Relaxed structures: Fm-3m PbSe(100) on Pm-3m KMgH3(110)

6 cells of PbSe(100) on 5 of KMgH3(110), with [01-3] along [1-1-2]; the film is strained by +2.2% and −3.6% in the plane and +0.4% along its normal. The learned potential PET-MAD placed the film on the substrate, for up to three pairs of terminations. DFT then relaxed up to 6 Å on each side of the interface, with the rest of the substrate held and the rest of the film rigid, and the same atoms of each slab alone.

The interface (105 H, 35 K, 35 Mg, 48 Pb and 48 Se atoms), relaxed in r2SCAN+rVV10:
271
Lattice="-7.947 5.6194 0 -3.9735 -11.2388 0 0 0 56" pbc="T T F"
H -5.962 -7.127 6.55
H -9.935 -1.507 6.55
H -5.962 -1.507 6.55
H -1.988 -1.507 6.55
H -5.962 4.112 6.55
K -7.948 -5.719 7.572
K -3.975 -5.719 7.572
K -7.948 -0.1 7.572
K -3.975 -0.1 7.572
K -7.949 5.52 7.572
H -3.977 -8.607 7.898
Mg -5.961 -8.326 7.912
H -7.951 -2.987 7.898
H -3.977 -2.987 7.898
Mg -9.934 -2.707 7.912
Mg -5.961 -2.707 7.912
Mg -1.987 -2.707 7.912
H -7.951 2.632 7.898
H -3.977 2.632 7.898
Mg -5.961 2.913 7.912
H -9.937 -4.303 9.089
H -5.963 -4.303 9.089
H -1.989 -4.303 9.089
H -5.963 1.316 9.089
H -1.99 1.316 9.089
H -5.963 -7.08 9.325
H -9.936 -1.461 9.325
H -5.963 -1.461 9.325
H -1.989 -1.461 9.325
H -5.963 4.159 9.325
H -3.975 -11.234 10.603
K -3.975 -8.46 10.624
Mg -9.934 -5.631 10.585
H -7.949 -5.614 10.603
Mg -5.961 -5.631 10.585
H -3.975 -5.614 10.603
K -7.949 -2.84 10.624
K -3.975 -2.84 10.624
Mg -9.934 -0.012 10.585
H -7.949 0.005 10.603
Mg -5.961 -0.012 10.585
H -3.975 0.005 10.603
Mg -1.987 -0.012 10.585
K -7.949 2.779 10.624
K -3.975 2.779 10.624
H -5.96 -7.024 12.005
H -9.934 -4.215 12.005
H -5.96 -4.215 12.005
H -1.987 -4.215 12.005
H -9.934 -1.405 12.005
H -5.96 -1.405 12.005
H -1.987 -1.405 12.005
H -5.96 1.405 12.005
H -1.987 1.405 12.005
H -5.96 4.214 12.005
Mg -5.96 -8.429 13.409
H -3.973 -8.429 13.409
K -7.947 -5.619 13.409
K -3.973 -5.619 13.409
Mg -9.934 -2.81 13.409
H -7.947 -2.81 13.409
Mg -5.96 -2.81 13.409
H -3.973 -2.81 13.409
Mg -1.987 -2.81 13.409
K -7.947 0 13.409
K -3.973 0 13.409
K 0 0 13.409
H -7.947 2.81 13.409
Mg -5.96 2.81 13.409
H -3.974 2.81 13.409
H -5.96 -7.024 14.814
H -9.934 -4.215 14.814
H -5.96 -4.215 14.814
H -1.987 -4.215 14.814
H -9.934 -1.405 14.814
H -5.96 -1.405 14.814
H -1.987 -1.405 14.814
H -5.96 1.405 14.814
H -1.987 1.405 14.814
H -5.96 4.214 14.814
K -3.973 -8.429 16.219
Mg -9.934 -5.619 16.219
H -7.947 -5.619 16.219
Mg -5.96 -5.619 16.219
H -3.973 -5.619 16.219
Mg -1.987 -5.619 16.219
K -7.947 -2.81 16.219
K -3.973 -2.81 16.219
H -7.947 0 16.219
Mg -5.96 0 16.219
H -3.973 0 16.219
Mg -1.987 0 16.219
H 0 0 16.219
K -7.947 2.81 16.219
K -3.974 2.81 16.219
H -5.96 -7.024 17.624
H -9.934 -4.215 17.624
H -5.96 -4.215 17.624
H -1.987 -4.215 17.624
H -9.934 -1.405 17.624
H -5.96 -1.405 17.624
H -1.987 -1.405 17.624
H -5.96 1.405 17.624
H -1.987 1.405 17.624
H -5.96 4.214 17.624
Mg -5.96 -8.429 19.029
H -3.973 -8.429 19.029
K -7.947 -5.619 19.029
K -3.973 -5.619 19.029
Mg -9.934 -2.81 19.029
H -7.947 -2.81 19.029
Mg -5.96 -2.81 19.029
H -3.973 -2.81 19.029
Mg -1.987 -2.81 19.029
K -7.947 0 19.029
K -3.973 0 19.029
K 0 0 19.029
H -7.947 2.81 19.029
Mg -5.96 2.81 19.029
H -3.974 2.81 19.029
H -9.933 -7.017 20.404
H -5.951 -7.022 20.424
H -9.936 -4.211 20.443
H -5.949 -4.211 20.441
H -1.987 -4.21 20.445
H -9.928 -1.4 20.41
H -5.971 -1.396 20.415
H -1.993 -1.417 20.436
H -1.992 1.394 20.414
H -5.966 1.42 20.45
K -4.03 -8.462 21.791
Mg -9.948 -5.659 21.828
H -7.929 -5.604 21.82
Mg -5.938 -5.63 21.833
H -3.963 -5.621 21.824
Mg -1.986 -5.619 21.816
K -7.928 -2.814 21.757
K -3.96 -2.814 21.845
H -7.951 0.008 21.849
H -3.984 -0.017 21.812
H -0.015 -0.012 21.83
Mg -5.943 0.024 21.857
Mg -2.013 -0.015 21.863
K -7.936 2.809 21.881
K -3.979 2.793 21.858
H -9.945 -1.417 23.148
H -5.94 -1.423 23.136
H -2.03 1.393 23.195
H -5.958 4.198 23.177
H -5.935 -7.002 23.254
H -9.922 -4.319 23.26
H -2.016 -4.28 23.331
H -5.917 -4.236 23.307
H -2.04 -1.455 23.26
H -5.936 1.357 23.359
H -4.001 -8.544 24.441
H -7.959 -2.882 24.422
Mg -9.948 -2.838 24.386
H -7.943 -8.36 24.519
K -7.818 -5.584 24.545
Mg -6.017 -2.681 24.527
H -7.9 2.765 24.576
Mg -5.987 -8.464 24.652
K -3.922 -5.752 24.676
H -4.05 -2.921 24.744
Mg -1.988 -2.864 24.698
K -7.972 0.008 24.674
K -0.083 -0.013 24.734
Mg -5.911 2.961 24.74
K -4.025 -0.068 24.847
H -9.717 -6.513 25.764
H -6.15 -1.347 25.845
H -2.189 1.272 25.836
H -10.083 -1.942 25.927
H -1.694 -1.565 25.983
Se -5.947 -6.901 26.964
Se -1.968 -4.766 27.119
Se -5.879 2.059 27.298
Pb -8.972 -6.337 27.78
Pb -0.845 -2.242 27.831
Pb -2.617 1.605 27.832
Se -3.756 -10.522 27.948
Se -7.922 -3.467 27.862
Pb -10.573 -2.207 27.911
Pb -6.638 -0.705 27.91
Pb -4.71 -4.114 27.993
Se -3.839 -1.326 28.092
Se -4.717 -4.338 30.876
Pb -7.828 -3.415 30.897
Se -8.727 -6.236 31.043
Pb -11.72 -5.205 30.972
Pb -3.752 -1.462 31.024
Se -6.753 -0.596 31.041
Se -8.72 3.171 31.034
Pb -5.8 -7.135 31.132
Se -10.714 -2.421 31.117
Pb -9.673 0.384 31.109
Se -2.763 1.324 31.1
Pb -5.779 2.223 31.077
Se -5.752 -7.128 34.085
Pb -8.732 -6.192 34.085
Se -11.712 -5.255 34.085
Pb -4.758 -4.319 34.085
Se -7.739 -3.382 34.085
Pb -10.719 -2.446 34.085
Se -3.765 -1.509 34.085
Pb -6.745 -0.573 34.085
Se -9.725 0.364 34.085
Pb -2.772 1.301 34.085
Se -5.752 2.237 34.085
Pb -8.732 3.174 34.085
Pb -5.752 -7.128 37.171
Se -8.732 -6.192 37.171
Pb -11.712 -5.255 37.171
Se -4.758 -4.319 37.171
Pb -7.739 -3.382 37.171
Se -10.719 -2.446 37.171
Pb -3.765 -1.509 37.171
Se -6.745 -0.573 37.171
Pb -9.725 0.364 37.171
Se -2.772 1.301 37.171
Pb -5.752 2.237 37.171
Se -8.732 3.174 37.171
Se -5.752 -7.128 40.257
Pb -8.732 -6.192 40.257
Se -11.712 -5.255 40.257
Pb -4.758 -4.319 40.257
Se -7.739 -3.382 40.257
Pb -10.719 -2.446 40.257
Se -3.765 -1.509 40.257
Pb -6.745 -0.573 40.257
Se -9.725 0.364 40.257
Pb -2.772 1.301 40.257
Se -5.752 2.237 40.257
Pb -8.732 3.174 40.257
Pb -5.752 -7.128 43.343
Se -8.732 -6.192 43.343
Pb -11.712 -5.255 43.343
Se -4.758 -4.319 43.343
Pb -7.739 -3.382 43.343
Se -10.719 -2.446 43.343
Pb -3.765 -1.509 43.343
Se -6.745 -0.573 43.343
Pb -9.725 0.364 43.343
Se -2.772 1.301 43.343
Pb -5.752 2.237 43.343
Se -8.732 3.174 43.343
Se -5.749 -7.125 46.531
Se -11.71 -5.252 46.531
Se -7.736 -3.379 46.531
Se -3.763 -1.506 46.531
Se -9.723 0.367 46.531
Se -5.749 2.24 46.531
Pb -8.727 -6.19 46.555
Pb -4.753 -4.317 46.555
Pb -10.714 -2.444 46.555
Pb -6.74 -0.571 46.555
Pb -2.767 1.302 46.555
Pb -8.727 3.175 46.555
Pb -5.757 -7.144 49.419
Pb -11.718 -5.271 49.419
Pb -7.744 -3.398 49.419
Pb -3.77 -1.525 49.419
Pb -9.731 0.348 49.419
Pb -5.757 2.221 49.419
Se -8.726 -6.209 49.456
Se -4.753 -4.336 49.456
Se -10.713 -2.463 49.456
Se -6.739 -0.59 49.456
Se -2.766 1.283 49.456
Se -8.726 3.156 49.456

The strained slab of Fm-3m PbSe(100) alone (48 Pb and 48 Se atoms), relaxed in r2SCAN+rVV10:
96
Lattice="-7.947 5.6194 0 -3.9735 -11.2388 0 0 0 34.56" pbc="T T F"
Se -5.703 -7.15 6.528
Se -11.663 -5.275 6.529
Se -7.689 -3.401 6.528
Se -3.717 -1.53 6.529
Se -9.677 0.345 6.528
Se -5.702 2.218 6.528
Pb -2.863 -8.055 6.587
Pb -8.822 -6.181 6.587
Pb -4.851 -4.31 6.587
Pb -0.876 -2.435 6.587
Pb -6.837 -0.562 6.587
Pb -2.862 1.309 6.587
Pb -5.767 -7.132 9.47
Se -8.713 -6.202 9.499
Pb -11.727 -5.258 9.47
Se -4.74 -4.329 9.499
Pb -7.754 -3.384 9.47
Se -10.7 -2.455 9.499
Pb -3.78 -1.512 9.471
Se -6.726 -0.582 9.499
Pb -9.741 0.362 9.47
Se -2.753 1.29 9.499
Pb -5.767 2.235 9.47
Se -8.713 3.164 9.499
Se -5.764 -7.128 12.65
Pb -8.744 -6.192 12.65
Se -11.724 -5.255 12.65
Pb -4.77 -4.319 12.65
Se -7.75 -3.382 12.65
Pb -10.731 -2.446 12.65
Se -3.777 -1.509 12.65
Pb -6.757 -0.572 12.65
Se -9.737 0.364 12.65
Pb -2.784 1.301 12.65
Se -5.764 2.237 12.65
Pb -8.744 3.174 12.65
Pb -5.764 -7.128 15.736
Se -8.744 -6.192 15.736
Pb -11.724 -5.255 15.736
Se -4.77 -4.319 15.736
Pb -7.75 -3.382 15.736
Se -10.731 -2.446 15.736
Pb -3.777 -1.509 15.736
Se -6.757 -0.572 15.736
Pb -9.737 0.364 15.736
Se -2.784 1.301 15.736
Pb -5.764 2.237 15.736
Se -8.744 3.174 15.736
Se -5.764 -7.128 18.822
Pb -8.744 -6.192 18.822
Se -11.724 -5.255 18.822
Pb -4.77 -4.319 18.822
Se -7.75 -3.382 18.822
Pb -10.731 -2.446 18.822
Se -3.777 -1.509 18.822
Pb -6.757 -0.572 18.822
Se -9.737 0.364 18.822
Pb -2.784 1.301 18.822
Se -5.764 2.237 18.822
Pb -8.744 3.174 18.822
Pb -5.764 -7.128 21.908
Se -8.744 -6.192 21.908
Pb -11.724 -5.255 21.908
Se -4.77 -4.319 21.908
Pb -7.75 -3.382 21.908
Se -10.731 -2.446 21.908
Pb -3.777 -1.509 21.908
Se -6.757 -0.572 21.908
Pb -9.737 0.364 21.908
Se -2.784 1.301 21.908
Pb -5.764 2.237 21.908
Se -8.744 3.174 21.908
Se -5.761 -7.125 25.096
Pb -8.739 -6.19 25.12
Se -11.722 -5.252 25.096
Pb -4.765 -4.317 25.12
Se -7.748 -3.379 25.096
Pb -10.726 -2.444 25.12
Se -3.775 -1.506 25.096
Pb -6.752 -0.571 25.12
Se -9.735 0.367 25.096
Pb -2.779 1.302 25.12
Se -5.761 2.24 25.096
Pb -8.739 3.175 25.12
Pb -5.769 -7.144 27.984
Se -8.738 -6.209 28.021
Pb -11.729 -5.271 27.984
Se -4.764 -4.336 28.021
Pb -7.756 -3.398 27.984
Se -10.725 -2.463 28.021
Pb -3.782 -1.525 27.984
Se -6.751 -0.59 28.021
Pb -9.743 0.348 27.984
Se -2.778 1.283 28.021
Pb -5.769 2.221 27.984
Se -8.738 3.156 28.021
